Relaxed structures from a DFT study of CH3C(CH)OH adsorbed on Si-terminated CoSi2(111)

They can include metastable forms and reference structures, such as a clean host or a free molecule. Learned potentials proposed many of the starting structures, and made any amorphous part.

A slab (C3Co36H5OSi72), relaxed in rev-vdW-DF2 with the first 54 atoms held:
117
Lattice="11.3475 0 0 -5.6737 9.8272 0 0 0 27.5" pbc="T T F"
Si 0 2.184 6
Si 3.783 2.184 6
Si 7.565 2.184 6
Si -1.891 5.46 6
Si 1.891 5.46 6
Si 5.674 5.46 6
Si -3.782 8.735 6
Si 0 8.735 6
Si 3.783 8.735 6
Co 1.891 1.092 6.772
Co 5.674 1.092 6.772
Co 9.456 1.092 6.772
Co 0 4.368 6.772
Co 3.783 4.368 6.772
Co 7.565 4.368 6.772
Co -1.891 7.643 6.772
Co 1.891 7.643 6.772
Co 5.674 7.643 6.772
Si 0 0 7.544
Si 3.783 0 7.544
Si 7.565 0 7.544
Si -1.891 3.276 7.544
Si 1.891 3.276 7.544
Si 5.674 3.276 7.544
Si -3.783 6.552 7.544
Si 0 6.552 7.544
Si 3.783 6.552 7.544
Si 1.891 1.092 9.088
Si 5.674 1.092 9.088
Si 9.456 1.092 9.088
Si 0 4.368 9.088
Si 3.783 4.368 9.088
Si 7.565 4.368 9.088
Si -1.891 7.643 9.088
Si 1.891 7.643 9.088
Si 5.674 7.643 9.088
Co 0 0 9.861
Co 3.783 0 9.861
Co 7.565 0 9.861
Co -1.891 3.276 9.861
Co 1.891 3.276 9.861
Co 5.674 3.276 9.861
Co -3.783 6.552 9.861
Co 0 6.552 9.861
Co 3.783 6.552 9.861
Si 0 2.184 10.633
Si 3.783 2.184 10.633
Si 7.565 2.184 10.633
Si -1.891 5.46 10.633
Si 1.891 5.46 10.633
Si 5.674 5.46 10.633
Si -3.782 8.735 10.633
Si 0 8.735 10.633
Si 3.783 8.735 10.633
Si 3.815 -0.001 12.196
Si -1.857 3.257 12.187
Si 1.927 3.26 12.185
Si 5.7 3.26 12.194
Si 0.042 6.529 12.193
Si 3.809 6.531 12.192
Si 7.574 6.529 12.193
Si -5.641 9.808 12.189
Si 1.923 9.809 12.187
Co 0.036 2.164 12.935
Co 7.596 2.169 12.928
Co -1.872 5.447 12.918
Co -3.754 8.719 12.929
Co 0.032 8.718 12.935
Co 3.81 8.719 12.931
Co 3.809 2.189 12.968
Co 1.934 5.434 12.96
Co 5.678 5.436 12.959
Si 1.917 1.079 13.717
Si 5.697 1.081 13.704
Si 9.476 1.075 13.698
Si 0.017 4.354 13.677
Si 7.582 4.354 13.705
Si -1.869 7.63 13.695
Si 1.918 7.625 13.714
Si 5.696 7.631 13.711
Si 3.804 4.356 13.8
Si -0.011 2.144 15.236
Si 7.597 2.167 15.237
Si -1.877 5.447 15.226
Si -3.757 8.736 15.239
Si 0.034 8.718 15.249
Si 3.809 8.731 15.238
Si 3.79 2.197 15.287
Si 1.914 5.42 15.269
Si 5.678 5.441 15.277
Co 1.91 1.095 16.029
Co 5.69 1.08 15.999
Co 9.464 1.068 16.009
Co -0.003 4.342 15.958
Co 7.589 4.367 16.008
Co -1.872 7.624 15.995
Co 1.915 7.614 16.02
Co 5.717 7.641 16.016
Co 3.816 4.37 16.204
Si -1.878 9.79 16.642
Si 1.794 3.235 16.748
Si 5.764 3.241 16.662
Si -1.884 3.261 16.677
Si -3.75 6.548 16.687
Si 0.003 6.531 16.658
Si 3.828 6.632 16.671
Si -5.659 9.821 16.694
Si 1.898 9.809 16.697
C 2.747 4.085 18.108
H 3.373 1.717 18.401
H 2.387 5.083 18.385
O 3.841 2.208 19.133
C 3.553 3.503 19.083
H 3.941 5.336 20.133
H 5.268 4.133 20.171
C 4.174 4.268 20.202
H 3.829 3.87 21.168

A slab (C3Co36H5OSi72), relaxed in rev-vdW-DF2 with the first 54 atoms held:
117
Lattice="11.3475 0 0 -5.6737 9.8272 0 0 0 27.5" pbc="T T F"
Si 0 2.184 6
Si 3.783 2.184 6
Si 7.565 2.184 6
Si -1.891 5.46 6
Si 1.891 5.46 6
Si 5.674 5.46 6
Si -3.782 8.735 6
Si 0 8.735 6
Si 3.783 8.735 6
Co 1.891 1.092 6.772
Co 5.674 1.092 6.772
Co 9.456 1.092 6.772
Co 0 4.368 6.772
Co 3.783 4.368 6.772
Co 7.565 4.368 6.772
Co -1.891 7.643 6.772
Co 1.891 7.643 6.772
Co 5.674 7.643 6.772
Si 0 0 7.544
Si 3.783 0 7.544
Si 7.565 0 7.544
Si -1.891 3.276 7.544
Si 1.891 3.276 7.544
Si 5.674 3.276 7.544
Si -3.783 6.552 7.544
Si 0 6.552 7.544
Si 3.783 6.552 7.544
Si 1.891 1.092 9.088
Si 5.674 1.092 9.088
Si 9.456 1.092 9.088
Si 0 4.368 9.088
Si 3.783 4.368 9.088
Si 7.565 4.368 9.088
Si -1.891 7.643 9.088
Si 1.891 7.643 9.088
Si 5.674 7.643 9.088
Co 0 0 9.861
Co 3.783 0 9.861
Co 7.565 0 9.861
Co -1.891 3.276 9.861
Co 1.891 3.276 9.861
Co 5.674 3.276 9.861
Co -3.783 6.552 9.861
Co 0 6.552 9.861
Co 3.783 6.552 9.861
Si 0 2.184 10.633
Si 3.783 2.184 10.633
Si 7.565 2.184 10.633
Si -1.891 5.46 10.633
Si 1.891 5.46 10.633
Si 5.674 5.46 10.633
Si -3.782 8.735 10.633
Si 0 8.735 10.633
Si 3.783 8.735 10.633
Si 0.037 0.003 12.193
Si -1.858 3.264 12.195
Si 1.92 3.26 12.191
Si 5.703 3.258 12.188
Si -3.742 6.525 12.197
Si 0.024 6.528 12.184
Si 3.8 6.525 12.193
Si -1.863 9.808 12.189
Si 1.92 9.809 12.187
Co 3.809 2.168 12.929
Co 7.592 2.166 12.93
Co 5.698 5.44 12.935
Co -3.755 8.719 12.93
Co 0.024 8.714 12.935
Co 3.819 8.725 12.918
Co 0.03 2.192 12.959
Co -1.85 5.437 12.97
Co 1.899 5.433 12.958
Si 1.915 1.08 13.711
Si 5.694 1.083 13.698
Si 9.48 1.083 13.705
Si 3.799 4.354 13.71
Si 7.589 4.353 13.708
Si -1.868 7.63 13.718
Si 1.918 7.633 13.677
Si 5.697 7.631 13.695
Si 0.021 4.355 13.8
Si 3.808 2.164 15.236
Si 7.577 2.165 15.239
Si 5.686 5.439 15.249
Si -3.751 8.714 15.241
Si 3.808 8.728 15.225
Si 0.011 8.765 15.236
Si 0.022 2.189 15.277
Si -1.844 5.447 15.288
Si 1.886 5.459 15.267
Co 1.907 1.058 16.015
Co 5.688 1.097 16.008
Co 9.482 1.07 16.009
Co 3.785 4.363 16.014
Co 7.585 4.36 16.006
Co -1.859 7.627 16.031
Co 5.688 7.636 15.995
Co 1.909 7.658 15.957
Co 0.021 4.337 16.202
Si 7.556 6.558 16.648
Si 1.968 3.2 16.666
Si 9.411 3.212 16.665
Si 5.682 3.278 16.697
Si 3.792 6.56 16.651
Si 0.048 6.655 16.748
Si -1.874 9.818 16.695
Si 1.905 9.826 16.676
Si 5.684 9.801 16.687
C 0.304 5.405 18.108
H 1.349 5.216 18.386
H -2.058 6.053 18.4
C -0.602 5.006 19.088
O -1.867 5.407 19.136
H 0.787 3.75 20.137
H -0.923 3.222 20.199
C -0.25 4.094 20.213
H -0.405 4.606 21.175

A slab (C3Co36H5OSi72), relaxed in rev-vdW-DF2 with the first 54 atoms held:
117
Lattice="11.3475 0 0 -5.6737 9.8272 0 0 0 27.5" pbc="T T F"
Si 0 2.184 6
Si 3.783 2.184 6
Si 7.565 2.184 6
Si -1.891 5.46 6
Si 1.891 5.46 6
Si 5.674 5.46 6
Si -3.782 8.735 6
Si 0 8.735 6
Si 3.783 8.735 6
Co 1.891 1.092 6.772
Co 5.674 1.092 6.772
Co 9.456 1.092 6.772
Co 0 4.368 6.772
Co 3.783 4.368 6.772
Co 7.565 4.368 6.772
Co -1.891 7.643 6.772
Co 1.891 7.643 6.772
Co 5.674 7.643 6.772
Si 0 0 7.544
Si 3.783 0 7.544
Si 7.565 0 7.544
Si -1.891 3.276 7.544
Si 1.891 3.276 7.544
Si 5.674 3.276 7.544
Si -3.783 6.552 7.544
Si 0 6.552 7.544
Si 3.783 6.552 7.544
Si 1.891 1.092 9.088
Si 5.674 1.092 9.088
Si 9.456 1.092 9.088
Si 0 4.368 9.088
Si 3.783 4.368 9.088
Si 7.565 4.368 9.088
Si -1.891 7.643 9.088
Si 1.891 7.643 9.088
Si 5.674 7.643 9.088
Co 0 0 9.861
Co 3.783 0 9.861
Co 7.565 0 9.861
Co -1.891 3.276 9.861
Co 1.891 3.276 9.861
Co 5.674 3.276 9.861
Co -3.783 6.552 9.861
Co 0 6.552 9.861
Co 3.783 6.552 9.861
Si 0 2.184 10.633
Si 3.783 2.184 10.633
Si 7.565 2.184 10.633
Si -1.891 5.46 10.633
Si 1.891 5.46 10.633
Si 5.674 5.46 10.633
Si -3.782 8.735 10.633
Si 0 8.735 10.633
Si 3.783 8.735 10.633
Si -1.862 3.26 12.187
Si 1.921 3.275 12.193
Si 5.7 3.26 12.186
Si -3.753 6.539 12.188
Si 0.034 6.536 12.192
Si 3.809 6.54 12.183
Si -5.659 9.803 12.196
Si -1.846 9.798 12.194
Si 1.922 9.805 12.194
Co 0.028 2.172 12.933
Co 3.81 2.16 12.922
Co 7.59 2.17 12.927
Co -1.864 5.445 12.93
Co 5.699 5.449 12.93
Co -3.753 8.723 12.928
Co 1.919 5.466 12.961
Co 0.045 8.706 12.962
Co 3.791 8.708 12.973
Si 1.913 1.08 13.699
Si 5.699 1.077 13.705
Si 9.476 1.079 13.701
Si 0.025 4.361 13.712
Si 3.807 4.353 13.684
Si 7.591 4.354 13.697
Si -1.869 7.629 13.711
Si 5.695 7.63 13.709
Si 1.913 7.631 13.806
Si 0.019 2.184 15.248
Si 3.805 2.174 15.231
Si 7.583 2.186 15.235
Si -1.881 5.448 15.236
Si 5.732 5.432 15.23
Si -3.774 8.722 15.238
Si 1.936 5.469 15.269
Si 0.035 8.713 15.279
Si 3.786 8.697 15.298
Co 1.914 1.085 16.001
Co 5.681 1.083 16.008
Co 9.475 1.081 15.996
Co 0.032 4.368 16.015
Co 3.824 4.359 15.969
Co 7.599 4.354 16.008
Co 5.687 7.621 16.011
Co -1.89 7.651 16.015
Co 1.89 7.638 16.22
Si 0.031 -0.001 16.643
Si 3.782 0.009 16.689
Si 7.565 0.07 16.657
Si -1.866 3.266 16.695
Si 1.923 3.265 16.656
Si 5.694 3.269 16.679
Si -3.773 6.543 16.69
Si -0.082 6.518 16.67
Si 3.889 6.486 16.779
C 2.59 6.775 18.097
H 1.996 5.862 18.267
H 4.156 8.935 18.687
C 2.462 7.704 19.123
C 3.387 8.815 19.457
H 2.848 9.764 19.599
H 0.875 6.86 19.773
O 1.482 7.582 20.038
H 3.88 8.57 20.413

A slab (C3Co36H5OSi72), relaxed in rev-vdW-DF2 with the first 54 atoms held:
117
Lattice="11.3475 0 0 -5.6737 9.8272 0 0 0 27.5" pbc="T T F"
Si 0 2.184 6
Si 3.783 2.184 6
Si 7.565 2.184 6
Si -1.891 5.46 6
Si 1.891 5.46 6
Si 5.674 5.46 6
Si -3.782 8.735 6
Si 0 8.735 6
Si 3.783 8.735 6
Co 1.891 1.092 6.772
Co 5.674 1.092 6.772
Co 9.456 1.092 6.772
Co 0 4.368 6.772
Co 3.783 4.368 6.772
Co 7.565 4.368 6.772
Co -1.891 7.643 6.772
Co 1.891 7.643 6.772
Co 5.674 7.643 6.772
Si 0 0 7.544
Si 3.783 0 7.544
Si 7.565 0 7.544
Si -1.891 3.276 7.544
Si 1.891 3.276 7.544
Si 5.674 3.276 7.544
Si -3.783 6.552 7.544
Si 0 6.552 7.544
Si 3.783 6.552 7.544
Si 1.891 1.092 9.088
Si 5.674 1.092 9.088
Si 9.456 1.092 9.088
Si 0 4.368 9.088
Si 3.783 4.368 9.088
Si 7.565 4.368 9.088
Si -1.891 7.643 9.088
Si 1.891 7.643 9.088
Si 5.674 7.643 9.088
Co 0 0 9.861
Co 3.783 0 9.861
Co 7.565 0 9.861
Co -1.891 3.276 9.861
Co 1.891 3.276 9.861
Co 5.674 3.276 9.861
Co -3.783 6.552 9.861
Co 0 6.552 9.861
Co 3.783 6.552 9.861
Si 0 2.184 10.633
Si 3.783 2.184 10.633
Si 7.565 2.184 10.633
Si -1.891 5.46 10.633
Si 1.891 5.46 10.633
Si 5.674 5.46 10.633
Si -3.782 8.735 10.633
Si 0 8.735 10.633
Si 3.783 8.735 10.633
Si -1.856 3.26 12.185
Si 1.917 3.26 12.194
Si 5.707 3.257 12.187
Si -3.741 6.529 12.193
Si 0.026 6.531 12.192
Si 3.792 6.529 12.193
Si -5.641 9.826 12.196
Si -1.86 9.809 12.188
Si 1.923 9.807 12.189
Co 3.813 2.169 12.929
Co 7.6 2.164 12.935
Co 5.692 5.447 12.918
Co -3.75 8.718 12.935
Co 0.027 8.718 12.931
Co 3.811 8.719 12.929
Co 0.026 2.189 12.968
Co -1.849 5.434 12.96
Co 1.895 5.436 12.959
Si 1.914 1.081 13.704
Si 5.693 1.075 13.698
Si 9.482 1.079 13.716
Si 3.799 4.354 13.705
Si 7.582 4.354 13.677
Si -1.865 7.625 13.714
Si 1.913 7.631 13.711
Si 5.696 7.63 13.695
Si 0.021 4.356 13.8
Si 7.553 2.144 15.236
Si 3.814 2.167 15.237
Si 5.687 5.446 15.226
Si -3.748 8.718 15.249
Si 0.026 8.73 15.238
Si 3.808 8.736 15.239
Si 0.008 2.196 15.287
Si -1.869 5.42 15.269
Si 1.895 5.441 15.277
Co 1.907 1.079 16
Co 5.681 1.068 16.009
Co 9.475 1.094 16.029
Co 7.562 4.341 15.958
Co 3.806 4.366 16.008
Co -1.868 7.614 16.02
Co 1.934 7.641 16.016
Co 5.693 7.624 15.995
Co 0.033 4.37 16.203
Si 5.687 9.79 16.642
Si 1.981 3.241 16.663
Si 9.36 3.235 16.747
Si 5.681 3.261 16.677
Si 3.815 6.548 16.687
Si 7.568 6.53 16.658
Si 0.045 6.632 16.671
Si -1.884 9.808 16.697
Si 1.906 9.821 16.694
C -1.035 4.084 18.108
H -0.407 1.716 18.4
H -1.396 5.082 18.385
O 0.055 2.206 19.136
C -0.236 3.501 19.088
H 0.151 5.332 20.139
H 1.464 4.116 20.207
C 0.372 4.262 20.216
H 0.003 3.872 21.177
